Relaxed structures: P63/mmc V2AlC(0001) on Pm-3m HoMg(110)

11 cells of V2AlC(0001) on 4 of HoMg(110), with [5-4-10] along [001]; the film is strained by +4.0% and −2.5% in the plane and −0.4% along its normal. The learned potential PET-MAD placed the film on the substrate, for up to three pairs of terminations. DFT then relaxed up to 6 Å on each side of the interface, with the rest of the substrate held and the rest of the film rigid, and the same atoms of each slab alone.

The interface (22 Al, 22 C, 20 Ho, 20 Mg and 44 V atoms), relaxed in r2SCAN+rVV10:
128
Lattice="7.5273 0 0 0 10.6453 0 0 0 38.4" pbc="T T F"
Mg 1.88 2.651 7.039
Mg 5.644 2.651 7.039
Mg 1.88 7.974 7.039
Mg 5.644 7.974 7.039
Ho -0.001 5.312 7.195
Ho 3.763 5.312 7.195
Ho -0.001 10.634 7.195
Ho 3.763 10.634 7.195
Ho 3.759 2.66 9.722
Ho 7.522 2.66 9.722
Ho 3.759 7.982 9.722
Ho 7.522 7.982 9.722
Mg 1.882 0 9.807
Mg 5.645 0 9.807
Mg 1.882 5.323 9.807
Mg 5.645 5.323 9.807
Ho 0 0 12.45
Ho 3.764 0 12.45
Mg 1.882 2.661 12.45
Mg 5.646 2.661 12.45
Ho 0 5.323 12.45
Ho 3.764 5.323 12.45
Mg 1.882 7.984 12.45
Mg 5.646 7.984 12.45
Ho 3.76 2.649 15.147
Ho 7.519 2.675 15.114
Mg 1.882 5.316 15.107
Mg 5.65 5.321 15.102
Ho 3.775 7.963 15.115
Mg 1.879 10.642 15.122
Mg 5.649 10.64 15.125
Ho 0.001 7.985 15.151
Ho 3.772 0.088 17.8
Ho 3.773 5.171 17.752
Ho 0.008 5.416 17.759
Ho 7.522 10.55 17.82
Mg 1.601 2.716 17.884
Mg 5.791 2.689 17.92
Mg 2.192 7.881 17.9
Mg 5.498 7.927 17.907
V 7.416 3.328 20.322
V 1.937 5.283 20.312
V 5.387 1.35 20.402
V 2.68 2.348 20.395
V 4.712 4.292 20.389
V 6.684 6.286 20.404
V 3.985 7.228 20.351
V 1.176 8.225 20.425
V 6.042 9.199 20.424
V 0.602 0.46 20.47
V 3.263 10.117 20.468
C 1.51 3.658 21.42
C 3.551 5.601 21.438
C 2.199 0.779 21.538
C 6.98 1.737 21.489
C 4.268 2.686 21.472
C 6.313 4.628 21.454
C 0.806 6.566 21.451
C 5.578 7.559 21.485
C 2.836 8.48 21.479
C 0.109 9.492 21.541
C 4.904 10.431 21.521
V 6.523 0.121 22.643
V 3.806 1.098 22.633
V 1.058 2.078 22.615
V 5.859 3.025 22.602
V 3.107 3.995 22.583
V 0.386 4.945 22.569
V 5.148 5.921 22.596
V 2.415 6.871 22.588
V 7.202 7.847 22.627
V 4.459 8.809 22.62
V 1.736 9.788 22.645
Al 0.646 0.427 24.758
Al 5.436 1.395 24.758
Al 2.699 2.363 24.758
Al 7.489 3.331 24.758
Al 4.751 4.298 24.758
Al 2.014 5.266 24.758
Al 6.804 6.234 24.758
Al 4.067 7.202 24.758
Al 1.33 8.169 24.758
Al 6.12 9.137 24.758
Al 3.383 10.105 24.758
V 6.552 0.113 26.902
V 3.815 1.081 26.902
V 1.078 2.049 26.902
V 5.868 3.016 26.902
V 3.131 3.984 26.902
V 0.394 4.952 26.902
V 5.184 5.92 26.902
V 2.447 6.887 26.902
V 7.237 7.855 26.902
V 4.5 8.823 26.902
V 1.762 9.791 26.902
C 2.21 0.759 28.025
C 7 1.726 28.025
C 4.263 2.694 28.025
C 1.526 3.662 28.025
C 6.316 4.63 28.025
C 3.579 5.597 28.025
C 0.841 6.565 28.025
C 5.632 7.533 28.025
C 2.894 8.501 28.025
C 0.157 9.468 28.025
C 4.947 10.436 28.025
V 0.607 0.435 29.138
V 5.397 1.403 29.138
V 2.659 2.371 29.138
V 7.449 3.338 29.138
V 4.712 4.306 29.138
V 1.975 5.274 29.138
V 6.765 6.242 29.138
V 4.028 7.209 29.138
V 1.291 8.177 29.138
V 6.081 9.145 29.138
V 3.344 10.113 29.138
Al 6.523 0.124 31.336
Al 3.786 1.092 31.336
Al 1.049 2.06 31.336
Al 5.839 3.027 31.336
Al 3.101 3.995 31.336
Al 0.364 4.963 31.336
Al 5.154 5.931 31.336
Al 2.417 6.898 31.336
Al 7.207 7.866 31.336
Al 4.47 8.834 31.336
Al 1.733 9.802 31.336

The strained slab of P63/mmc V2AlC(0001) alone (22 Al, 22 C and 44 V atoms), relaxed in r2SCAN+rVV10:
88
Lattice="7.5273 0 0 0 10.6453 0 0 0 24" pbc="T T F"
V 0.562 0.442 6.536
V 5.352 1.41 6.536
V 2.615 2.378 6.536
V 7.405 3.346 6.536
V 4.668 4.313 6.536
V 1.931 5.281 6.536
V 6.721 6.249 6.536
V 3.984 7.217 6.536
V 1.246 8.184 6.536
V 6.037 9.152 6.536
V 3.299 10.12 6.536
C 2.176 0.759 7.571
C 6.966 1.727 7.571
C 4.229 2.695 7.571
C 1.492 3.663 7.571
C 6.282 4.63 7.571
C 3.545 5.598 7.571
C 0.807 6.566 7.571
C 5.598 7.533 7.571
C 2.86 8.501 7.571
C 0.123 9.469 7.571
C 4.913 10.437 7.571
V 6.518 0.109 8.72
V 3.78 1.077 8.72
V 1.043 2.045 8.72
V 5.833 3.012 8.72
V 3.096 3.98 8.72
V 0.359 4.948 8.72
V 5.149 5.915 8.72
V 2.412 6.883 8.72
V 7.202 7.851 8.72
V 4.465 8.819 8.72
V 1.728 9.787 8.72
Al 0.628 0.427 10.874
Al 5.418 1.395 10.874
Al 2.681 2.362 10.874
Al 7.471 3.33 10.874
Al 4.734 4.298 10.874
Al 1.996 5.266 10.874
Al 6.787 6.233 10.874
Al 4.049 7.201 10.874
Al 1.312 8.169 10.874
Al 6.102 9.137 10.874
Al 3.365 10.104 10.874
V 6.535 0.113 13.017
V 3.798 1.081 13.017
V 1.06 2.048 13.017
V 5.85 3.016 13.017
V 3.113 3.984 13.017
V 0.376 4.952 13.017
V 5.166 5.919 13.017
V 2.429 6.887 13.017
V 7.219 7.855 13.017
V 4.482 8.822 13.017
V 1.745 9.79 13.017
C 2.192 0.758 14.14
C 6.983 1.726 14.14
C 4.245 2.694 14.14
C 1.508 3.661 14.14
C 6.298 4.629 14.14
C 3.561 5.597 14.14
C 0.824 6.565 14.14
C 5.614 7.532 14.14
C 2.877 8.5 14.14
C 0.139 9.468 14.14
C 4.93 10.436 14.14
V 0.589 0.435 15.254
V 5.379 1.403 15.254
V 2.642 2.37 15.254
V 7.432 3.338 15.254
V 4.695 4.306 15.254
V 1.957 5.274 15.254
V 6.747 6.241 15.254
V 4.01 7.209 15.254
V 1.273 8.177 15.254
V 6.063 9.145 15.254
V 3.326 10.112 15.254
Al 6.505 0.124 17.452
Al 3.768 1.091 17.452
Al 1.031 2.059 17.452
Al 5.821 3.027 17.452
Al 3.084 3.995 17.452
Al 0.347 4.963 17.452
Al 5.137 5.93 17.452
Al 2.4 6.898 17.452
Al 7.19 7.866 17.452
Al 4.452 8.834 17.452
Al 1.715 9.801 17.452

The interface (22 Al, 22 C, 20 Ho, 20 Mg and 44 V atoms), relaxed in r2SCAN+rVV10:
128
Lattice="7.5273 0 0 0 10.6453 0 0 0 38.4" pbc="T T F"
Mg 1.88 2.651 7.093
Mg 5.644 2.651 7.093
Mg 1.88 7.974 7.093
Mg 5.644 7.974 7.093
Ho -0.001 5.312 7.248
Ho 3.763 5.312 7.248
Ho -0.001 10.634 7.248
Ho 3.763 10.634 7.248
Ho 3.759 2.66 9.775
Ho 7.522 2.66 9.775
Ho 3.759 7.982 9.775
Ho 7.522 7.982 9.775
Mg 1.882 0 9.861
Mg 5.645 0 9.861
Mg 1.882 5.323 9.861
Mg 5.645 5.323 9.861
Ho 0 0 12.504
Ho 3.764 0 12.504
Mg 1.882 2.661 12.504
Mg 5.646 2.661 12.504
Ho 0 5.323 12.504
Ho 3.764 5.323 12.504
Mg 1.882 7.984 12.504
Mg 5.646 7.984 12.504
Ho 3.735 2.627 15.148
Ho 7.515 2.619 15.202
Mg 1.874 5.29 15.164
Mg 5.644 5.283 15.16
Ho 0.004 7.946 15.159
Ho 3.77 7.937 15.2
Mg 1.853 10.604 15.157
Mg 5.633 10.61 15.199
Ho 7.501 5.081 17.805
Ho 3.775 5.298 17.8
Ho 3.642 10.411 17.814
Ho 7.519 0.24 17.851
Mg 5.314 2.554 17.91
Mg 1.677 7.893 17.925
Mg 5.939 7.862 17.926
Mg 2.072 2.667 17.959
Al 6.739 2.525 20.335
Al 5.717 5.43 20.294
Al 1.812 1.28 20.363
Al 3.857 3.321 20.378
Al 1.308 4.373 20.423
Al 0.309 7.188 20.418
Al 2.348 9.234 20.415
Al 4.72 0.59 20.467
Al 3.017 6.485 20.462
Al 4.971 8.404 20.486
Al 7.173 9.947 20.562
V 0.112 1.142 22.545
V 2.172 3.06 22.542
V 6.966 4.085 22.52
V 4.198 5.045 22.536
V 2.872 0.174 22.579
V 4.933 2.15 22.558
V 1.483 5.997 22.597
V 6.25 6.996 22.558
V 3.516 7.947 22.611
V 0.807 8.872 22.606
V 5.585 9.877 22.638
C 6.037 0.855 23.698
C 3.306 1.807 23.669
C 0.551 2.775 23.65
C 5.349 3.766 23.654
C 2.602 4.696 23.671
C 7.381 5.689 23.669
C 4.647 6.646 23.685
C 1.919 7.603 23.726
C 6.711 8.582 23.716
C 3.972 9.552 23.728
C 1.244 10.517 23.684
V 4.419 0.539 24.819
V 1.682 1.496 24.796
V 6.478 2.472 24.794
V 3.737 3.43 24.789
V 0.988 4.386 24.794
V 5.783 5.36 24.793
V 3.048 6.31 24.819
V 0.299 7.288 24.822
V 5.1 8.256 24.831
V 2.361 9.234 24.83
V 7.163 10.21 24.823
Al 2.772 0.213 26.949
Al 0.035 1.181 26.949
Al 4.825 2.148 26.949
Al 2.088 3.116 26.949
Al 6.878 4.084 26.949
Al 4.141 5.052 26.949
Al 1.404 6.019 26.949
Al 6.194 6.987 26.949
Al 3.457 7.955 26.949
Al 0.72 8.923 26.949
Al 5.51 9.89 26.949
V 4.397 0.529 29.101
V 1.66 1.497 29.101
V 6.45 2.465 29.101
V 3.713 3.433 29.101
V 0.975 4.4 29.101
V 5.766 5.368 29.101
V 3.028 6.336 29.101
V 0.291 7.303 29.101
V 5.081 8.271 29.101
V 2.344 9.239 29.101
V 7.134 10.207 29.101
C 6 0.852 30.225
C 3.263 1.819 30.225
C 0.525 2.787 30.225
C 5.316 3.755 30.225
C 2.578 4.723 30.225
C 7.368 5.691 30.225
C 4.631 6.658 30.225
C 1.894 7.626 30.225
C 6.684 8.594 30.225
C 3.947 9.562 30.225
C 1.21 10.529 30.225
V 2.817 0.202 31.276
V 0.079 1.17 31.276
V 4.869 2.138 31.276
V 2.132 3.106 31.276
V 6.923 4.073 31.276
V 4.185 5.041 31.276
V 1.448 6.009 31.276
V 6.238 6.977 31.276
V 3.501 7.944 31.276
V 0.764 8.912 31.276
V 5.554 9.88 31.276

The strained slab of P63/mmc V2AlC(0001) alone (22 Al, 22 C and 44 V atoms), relaxed in r2SCAN+rVV10:
88
Lattice="7.5273 0 0 0 10.6453 0 0 0 24" pbc="T T F"
Al 4.488 0.476 6.604
Al 1.751 1.444 6.604
Al 6.541 2.412 6.604
Al 3.804 3.379 6.604
Al 1.066 4.347 6.604
Al 5.857 5.315 6.604
Al 3.119 6.283 6.604
Al 0.382 7.25 6.604
Al 5.172 8.218 6.604
Al 2.435 9.186 6.604
Al 7.225 10.154 6.604
V 2.868 0.15 8.749
V 0.131 1.117 8.749
V 4.921 2.085 8.749
V 2.184 3.053 8.749
V 6.974 4.021 8.749
V 4.237 4.989 8.749
V 1.5 5.956 8.749
V 6.29 6.924 8.749
V 3.553 7.892 8.749
V 0.815 8.86 8.749
V 5.605 9.827 8.749
C 6.043 0.805 9.868
C 3.305 1.772 9.868
C 0.568 2.74 9.868
C 5.358 3.708 9.868
C 2.621 4.676 9.868
C 7.411 5.644 9.868
C 4.674 6.611 9.868
C 1.937 7.579 9.868
C 6.727 8.547 9.868
C 3.99 9.514 9.868
C 1.252 10.482 9.868
V 4.43 0.489 10.988
V 1.693 1.457 10.988
V 6.483 2.425 10.988
V 3.746 3.392 10.988
V 1.008 4.36 10.988
V 5.798 5.328 10.988
V 3.061 6.296 10.988
V 0.324 7.263 10.988
V 5.114 8.231 10.988
V 2.377 9.199 10.988
V 7.167 10.167 10.988
Al 2.791 0.174 13.124
Al 0.053 1.142 13.124
Al 4.844 2.109 13.124
Al 2.106 3.077 13.124
Al 6.897 4.045 13.124
Al 4.159 5.013 13.124
Al 1.422 5.98 13.124
Al 6.212 6.948 13.124
Al 3.475 7.916 13.124
Al 0.738 8.884 13.124
Al 5.528 9.851 13.124
V 4.415 0.49 15.277
V 1.678 1.458 15.277
V 6.468 2.426 15.277
V 3.731 3.393 15.277
V 0.994 4.361 15.277
V 5.784 5.329 15.277
V 3.046 6.297 15.277
V 0.309 7.264 15.277
V 5.099 8.232 15.277
V 2.362 9.2 15.277
V 7.152 10.168 15.277
C 6.018 0.813 16.401
C 3.281 1.78 16.401
C 0.544 2.748 16.401
C 5.334 3.716 16.401
C 2.596 4.684 16.401
C 7.387 5.651 16.401
C 4.649 6.619 16.401
C 1.912 7.587 16.401
C 6.702 8.555 16.401
C 3.965 9.522 16.401
C 1.228 10.49 16.401
V 2.835 0.163 17.452
V 0.098 1.131 17.452
V 4.888 2.099 17.452
V 2.151 3.067 17.452
V 6.941 4.034 17.452
V 4.203 5.002 17.452
V 1.466 5.97 17.452
V 6.256 6.938 17.452
V 3.519 7.905 17.452
V 0.782 8.873 17.452
V 5.572 9.841 17.452
